Relaxed surfaces of Cs2KCrF6 (Fm-3m)

Miller indices refer to the conventional cell with roughly a = 9.0 Å. A slab's termination, or an adsorbate's site, needn't be the most stable one. Unless it was free, the lattice is the bulk crystal's, which may come from another functional.

A (111) slab (4 Cr, 8 Cs, 24 F and 4 K atoms, net moment 12 μB), relaxed in r2SCAN:
40
Lattice="6.356 0 0 0 11.0089 0 0 0 26.7593" pbc="T T F"
K 0 10.994 8.334
F 1.811 0.981 9.59
F 4.545 0.981 9.59
F 3.178 3.35 9.628
Cs 0 3.909 9.568
F 0 8.984 9.719
Cs 3.178 8.965 9.699
F 1.357 6.611 9.76
F 4.999 6.611 9.76
Cr 3.178 1.792 10.685
Cr 0 7.391 10.831
F 3.178 0.209 11.818
F 1.808 2.562 11.808
F 4.548 2.562 11.808
Cs 3.178 5.476 11.947
F 0 5.823 11.947
F 1.361 8.196 11.946
F 4.995 8.196 11.946
Cs 0 0.009 12.171
K 0 3.651 13.313
K 3.178 9.193 13.447
Cs 3.178 1.826 14.588
F 1.817 4.648 14.814
F 4.539 4.648 14.814
F 3.178 7.021 14.812
Cs 0 7.367 14.812
F 0 1.626 14.941
F 1.37 10.281 14.951
F 4.986 10.281 14.951
Cr 3.178 5.453 15.929
Cr 0 0.043 16.074
F 3.178 3.859 17.04
F 1.821 6.232 16.999
F 4.535 6.232 16.999
Cs 0 3.879 17.06
F 0 9.494 17.131
F 1.367 0.854 17.169
F 4.989 0.854 17.169
Cs 3.178 8.934 17.191
K 3.178 1.85 18.425

A (111) slab (2 Cr, 4 Cs, 12 F and 2 K atoms, net moment 6 μB), relaxed in r2SCAN with the first 10 atoms held:
20
Lattice="6.356 0 0 -3.178 5.5044 0 0 0 25.4619" pbc="T T F"
Cr 3.178 1.835 10.785
F 3.178 0.266 11.894
F 1.82 2.619 11.894
F 4.536 2.619 11.894
Cs 0 0 12.082
K 0 3.67 13.38
Cs 3.178 1.835 14.677
F 0 1.568 14.865
F -1.82 4.72 14.865
F 1.82 4.72 14.865
K 0 0 8.298
F 1.806 1.043 9.66
F 4.55 1.043 9.66
F 3.178 3.419 9.66
Cs 0 3.67 9.81
Cr 0 0 16.015
F 1.358 0.784 17
F 4.998 0.784 17
F 3.178 3.936 17
Cs 0 3.67 17.402

A (100) slab (3 Cr, 6 Cs, 18 F and 3 K atoms, net moment 9 μB), relaxed in r2SCAN:
30
Lattice="6.356 0 0 0 6.356 0 0 0 29.8631" pbc="T T F"
Cs 3.178 0 8.462
F 3.178 3.178 8.513
F 1.847 1.774 10.434
F 4.509 1.774 10.434
Cr 3.178 3.178 10.403
F 1.847 4.582 10.434
F 4.509 4.582 10.434
K 0 0 10.512
F 3.178 3.178 12.342
Cs 0 3.178 12.618
Cs 3.178 0 12.73
F 0 0 13.01
Cr 0 0 14.932
F 1.356 1.357 14.932
F 5 1.357 14.932
K 3.178 3.178 14.932
F 1.356 4.999 14.932
F 5 4.999 14.932
F 0 0 16.853
Cs 3.178 0 17.133
Cs 0 3.178 17.245
F 3.178 3.178 17.522
K 0 0 19.351
F 1.847 1.774 19.429
F 4.509 1.774 19.429
F 1.847 4.582 19.429
F 4.509 4.582 19.429
Cr 3.178 3.178 19.46
Cs 3.178 0 21.402
F 3.178 3.178 21.35

A (110) slab (4 Cr, 8 Cs, 24 F and 4 K atoms, net moment 12 μB), relaxed in r2SCAN:
40
Lattice="6.356 0 0 0 8.9887 0 0 0 28.6306" pbc="T T F"
F 1.783 0 8.397
F 4.573 0 8.397
Cs 0 1.999 9.546
K 3.178 4.494 9.533
Cs 0 6.99 9.546
Cr 3.178 0 9.65
F 3.178 1.945 9.702
F 3.178 7.044 9.702
F 1.81 0 11.053
F 4.546 0 11.053
F 1.345 4.494 11.226
F 5.011 4.494 11.226
F 0 2.574 12.623
Cr 0 4.494 12.604
F 0 6.415 12.623
Cs 3.178 2.22 12.745
Cs 3.178 6.769 12.745
K 0 0 12.852
F 1.356 4.494 13.963
F 5 4.494 13.963
F 1.822 0 14.668
F 4.534 0 14.668
K 3.178 4.494 15.778
Cs 0 2.274 15.886
Cs 0 6.714 15.886
Cr 3.178 0 16.027
F 3.178 1.921 16.008
F 3.178 7.068 16.008
F 1.833 0 17.404
F 4.523 0 17.404
F 1.368 4.494 17.578
F 4.988 4.494 17.578
F 0 2.55 18.929
F 0 6.439 18.929
Cr 0 4.494 18.98
K 0 0 19.098
Cs 3.178 2.495 19.085
Cs 3.178 6.493 19.085
F 1.395 4.494 20.234
F 4.961 4.494 20.234

A (210) slab (6 Cr, 12 Cs, 36 F and 6 K atoms, net moment 18 μB), relaxed in r2SCAN with the first 24 atoms held:
60
Lattice="8.9887 0 0 -4.4944 10.0497 0 0 0 29.0069" pbc="T T F"
Cs -2.247 5.025 12.064
Cs 2.247 5.025 12.064
F 4.494 0.292 12.21
F 4.494 7.181 12.777
K 0 2.01 13.069
F 2.573 2.01 13.069
Cr 4.494 2.01 13.069
F 6.415 2.01 13.069
F 0 6.889 13.361
F 4.494 3.728 13.928
Cs -2.247 9.045 14.074
Cs 2.247 9.045 14.074
F 0 4.312 14.22
F 4.494 1.151 14.787
F -1.921 6.03 15.079
Cr 0 6.03 15.079
F 1.921 6.03 15.079
K 4.494 6.03 15.079
F 0 0.859 15.371
F 0 7.748 15.938
Cs 2.247 3.015 16.084
Cs 6.742 3.015 16.084
F 4.494 8.332 16.23
F 0 5.171 16.797
F 0 2.263 8.276
K 4.494 4.284 9.011
F 1.894 3.921 9.069
F 7.095 3.921 9.069
Cr 0 3.878 9.186
F 4.494 9.01 9.438
F 0 5.631 9.889
Cs 2.094 0.909 10.058
Cs 6.894 0.909 10.058
F 4.494 6.335 10.29
F 0 3.082 10.846
K 0 7.921 11.018
F -2.559 8.104 11.129
F 2.559 8.104 11.129
Cr 4.494 8.068 11.071
F 4.494 2.847 11.306
F 4.494 9.797 11.967
K 0 9.983 17.023
Cr 0 0.005 17.096
F 1.917 0.005 17.096
F 7.072 0.005 17.096
F 4.494 4.847 17.332
F 0 1.723 17.999
F 4.494 2.242 18.114
Cs -2.366 7.055 18.177
Cs 2.366 7.055 18.177
F 4.494 9.225 18.818
F 2.545 3.921 19.019
F 6.444 3.921 19.019
K 0 4.029 19.038
Cr 4.494 3.955 19.062
F 0 8.972 19.349
F 4.494 5.662 19.844
Cs 2.452 0.909 19.925
Cs 6.536 0.909 19.925
F 4.494 2.93 20.659
